BaAlS2F (P4/mmm)

BaAlS2F was derived from PbAlS2F (P4/mmm; itself a randomly generated crystal) by replacing Pb by Ba.

We optimised the atoms and lattice with plane-wave PBEsol in VASP, keeping the symmetry. We then ran r2SCAN (VASP) on the result. For comparison we relaxed it with the machine-learned potential PET-MAD-S 1.6 and revPBE (GPAW).

Computing times, on virtual CPUs of a shared server
Method | k-points | One run
PBEsol (VASP) | 7×7×9 | not given
revPBE (GPAW) | 7×7×9 | 79 s on 2 CPUs
r2SCAN (VASP) | 7×7×9 | not given
PET-MAD-S 1.6 | n/a | under 1 s on 1 CPU
One run is the wall time to compute the 5-atom cell from scratch, at fixed geometry with those k-points, plus any analysis of its bands, orbitals and charges, which differs between methods.

A machine-learned potential finds that this structure, once disturbed, distorts and gains at least 109 meV per atom. The density of states is a broadened average over interpolated bands, and can be 20% or more from the value at the Fermi level itself. The orbitals' densities at the program's own Fermi level add up to more than the PBEsol density of states. Two such values in three are over 10% too low, and some by half. The formation energy's elemental references include the S8 molecule.

The crystal is tetragonal (P4/mmm). Its primitive cell in extended XYZ format, in Å:
5
Lattice="4.8414 0 0 0 4.8414 0 0 0 3.9934" pbc="T T T"
F 0 0 1.997
Al 0 0 0
S 2.421 0 0
S 0 2.421 0
Ba 2.421 2.421 1.997

At 0 K, PET-MAD-S 1.6 finds it unstable, with imaginary vibration at the zone centre (down to 128i cm⁻¹).

Property | PBEsol | PET-MAD-S 1.6 | r2SCAN | revPBE
Band gap (eV) | 0.00 | n/a | 0.53 | 0.00
Formation energy (eV/atom) | −2.077 | −2.351 | n/a | −1.911
Volume per atom (Å³) | 18.72 | 19.03 | n/a | 19.94
Bulk modulus (GPa) | 82 | 82 | n/a | n/a
Density of states at E_F (states/eV per atom) | 0.01 | n/a | n/a | 0.02
Shear modulus (GPa) | 57 | 56 | n/a | n/a

It has no band gap in PBEsol.